Relaxed structures: Fm-3m PbTe(110) on I-42d CdSiAs2(110)

3 cells of PbTe(110) on 2 of CdSiAs2(110), with [1-1-2] along [1-10]; the film is strained by +4.7% and −3.1% in the plane and +0.2% along its normal. The learned potential PET-MAD placed the film on the substrate, for up to three pairs of terminations. DFT then relaxed up to 6 Å on each side of the interface, with the rest of the substrate held and the rest of the film rigid, and the same atoms of each slab alone.

The interface (44 As, 22 Cd, 30 Pb, 22 Si and 30 Te atoms), relaxed in r2SCAN+rVV10:
148
Lattice="5.0663 6.6295 0 -8.675 6.6295 0 0 0 60.48" pbc="T T F"
As -4.194 6.015 7.763
As 2.677 6.015 7.763
As -0.189 2.437 8.259
As -1.994 9.067 8.259
Cd -4.653 3.59 8.658
Cd 2.218 3.59 8.658
Si -2.309 6.768 8.715
Si 4.561 6.768 8.715
As -0.794 5.722 10.145
As -2.598 12.351 10.145
Cd -5.139 6.607 10.233
Cd 1.731 6.607 10.233
Si -0.937 3.349 10.302
Si -2.742 9.979 10.302
As -3.169 2.596 10.562
As -4.973 9.225 10.562
As 0.249 2.643 12.252
As -1.556 9.272 12.252
Si 2.505 3.314 12.449
Cd -8.656 6.646 12.438
Cd -1.786 6.646 12.438
Si 0.701 9.943 12.449
As -4.251 5.673 12.579
As 2.62 5.673 12.579
As -5.16 8.982 14.344
As 1.711 8.982 14.344
Cd -0.902 3.315 14.512
Si -5.24 6.63 14.512
Si 1.631 6.63 14.512
Cd -2.706 9.944 14.512
As -7.488 5.935 14.681
As -0.618 5.935 14.681
As -4.053 5.935 16.43
As 2.818 5.935 16.43
Si 0 0 16.598
Cd -4.337 3.315 16.598
Cd 2.533 3.315 16.598
Si -1.804 6.63 16.598
As 0.08 2.352 16.767
As -1.724 8.982 16.767
As -0.822 5.667 18.516
As -2.627 12.296 18.516
Si -0.902 3.315 18.684
Cd -5.24 6.63 18.684
Cd 1.631 6.63 18.684
Si -2.706 9.944 18.684
As -3.151 2.62 18.853
As -4.955 9.249 18.853
As 0.285 2.62 20.602
As -1.52 9.249 20.602
Cd 0 0 20.77
Si -4.337 3.315 20.77
Si 2.533 3.315 20.77
Cd -1.804 6.63 20.77
As -4.258 5.667 20.939
As 2.613 5.667 20.939
As -5.16 8.982 22.688
As 1.711 8.982 22.688
Cd -0.902 3.315 22.856
Si -5.24 6.63 22.856
Si 1.631 6.63 22.856
Cd -2.706 9.944 22.856
As -7.488 5.935 23.025
As -0.618 5.935 23.025
As -4.067 5.936 24.807
As 2.864 5.919 24.769
Si 0.035 0.051 24.944
Si -1.816 6.646 24.938
Cd 0.698 9.942 24.902
Cd -6.082 9.916 24.972
As 0.118 2.405 25.079
As -1.747 9.002 25.105
As -0.887 5.721 26.897
As -2.641 12.352 26.893
Si -0.893 3.357 26.994
Si -2.765 9.996 26.994
As -3.085 2.445 27.077
Cd 1.646 6.387 27.063
Cd -5.135 6.456 27.231
As -4.949 9.095 27.208
Si -4.422 3.665 28.476
Cd 4.527 6.748 28.852
As 0.129 2.692 28.998
As -1.554 9.579 28.965
Si 2.445 3.228 29.051
Cd -1.807 6.939 29.131
As 2.306 5.513 29.494
As -4.051 5.57 29.632
Te -5.495 8.483 31.125
Pb -0.856 4.329 31.601
Pb -0.669 10.843 31.79
Te -0.564 7.747 31.858
Te -1.222 1.363 32.007
Pb 3.588 4.773 32.041
Te -3.294 4.677 33.891
Pb -7.534 8.024 33.936
Te 1.246 4.625 34.032
Pb -2.813 7.95 34.035
Pb 1.641 8.063 34.088
Te -2.745 11.26 34.186
Te -1.2 1.313 36.378
Pb -5.537 4.627 36.378
Pb -0.957 4.627 36.378
Te -5.294 7.942 36.378
Te -0.714 7.942 36.378
Pb -5.051 11.257 36.378
Te -3.247 4.627 38.684
Te 1.334 4.627 38.684
Pb -7.584 7.942 38.684
Pb -3.004 7.942 38.684
Pb 1.577 7.942 38.684
Te -2.761 11.257 38.684
Te -1.2 1.313 40.99
Pb -5.537 4.627 40.99
Pb -0.957 4.627 40.99
Te -5.294 7.942 40.99
Te -0.714 7.942 40.99
Pb -5.051 11.257 40.99
Te -3.247 4.627 43.295
Te 1.334 4.627 43.295
Pb -7.584 7.942 43.295
Pb -3.004 7.942 43.295
Pb 1.577 7.942 43.295
Te -2.761 11.257 43.295
Te -1.2 1.313 45.601
Pb -5.537 4.627 45.601
Pb -0.957 4.627 45.601
Te -5.294 7.942 45.601
Te -0.714 7.942 45.601
Pb -5.051 11.257 45.601
Te -3.247 4.627 47.907
Te 1.334 4.627 47.907
Pb -7.584 7.942 47.907
Pb -3.004 7.942 47.907
Pb 1.577 7.942 47.907
Te -2.761 11.257 47.907
Te -1.186 1.271 50.347
Te -5.28 7.9 50.347
Te -0.7 7.9 50.347
Pb -5.547 4.616 50.439
Pb -0.966 4.616 50.439
Pb -5.061 11.245 50.439
Pb 1.127 1.523 52.4
Pb -2.967 8.152 52.4
Pb 1.613 8.152 52.4
Te -3.27 4.531 52.55
Te 1.31 4.531 52.55
Te -2.784 11.161 52.55

The strained slab of Fm-3m PbTe(110) alone (30 Pb and 30 Te atoms), relaxed in r2SCAN+rVV10:
60
Lattice="5.0663 6.6295 0 -8.675 6.6295 0 0 0 34.56" pbc="T T F"
Te -1.132 1.129 6.887
Te -5.227 7.758 6.887
Te -0.646 7.758 6.887
Pb -5.405 4.774 7.062
Pb -0.824 4.774 7.062
Pb -4.919 11.403 7.061
Pb -7.504 7.845 9.003
Pb -2.923 7.845 9.003
Pb 1.657 7.845 9.003
Te -3.136 4.476 9.109
Te 1.444 4.476 9.109
Te -2.651 11.106 9.109
Te -1.104 1.209 11.52
Pb -5.441 4.524 11.52
Pb -0.861 4.524 11.52
Te -5.198 7.838 11.52
Te -0.618 7.838 11.52
Pb -4.955 11.153 11.52
Te -3.151 4.524 13.826
Te 1.429 4.524 13.826
Pb -7.489 7.838 13.826
Pb -2.908 7.838 13.826
Pb 1.672 7.838 13.826
Te -2.665 11.153 13.826
Te -1.104 1.209 16.132
Pb -5.441 4.524 16.132
Pb -0.861 4.524 16.132
Te -5.198 7.838 16.132
Te -0.618 7.838 16.132
Pb -4.955 11.153 16.132
Te -3.151 4.524 18.438
Te 1.429 4.524 18.438
Pb -7.489 7.838 18.438
Pb -2.908 7.838 18.438
Pb 1.672 7.838 18.438
Te -2.665 11.153 18.438
Te -1.104 1.209 20.743
Pb -5.441 4.524 20.743
Pb -0.861 4.524 20.743
Te -5.198 7.838 20.743
Te -0.618 7.838 20.743
Pb -4.955 11.153 20.743
Te -3.151 4.524 23.049
Te 1.429 4.524 23.049
Pb -7.489 7.838 23.049
Pb -2.908 7.838 23.049
Pb 1.672 7.838 23.049
Te -2.665 11.153 23.049
Te -1.09 1.167 25.489
Te -5.185 7.796 25.489
Te -0.604 7.796 25.489
Pb -5.451 4.512 25.581
Pb -0.871 4.512 25.581
Pb -4.965 11.142 25.581
Pb -7.452 8.049 27.542
Pb -2.872 8.049 27.542
Pb 1.709 8.049 27.542
Te -3.175 4.428 27.692
Te 1.406 4.428 27.692
Te -2.689 11.057 27.692
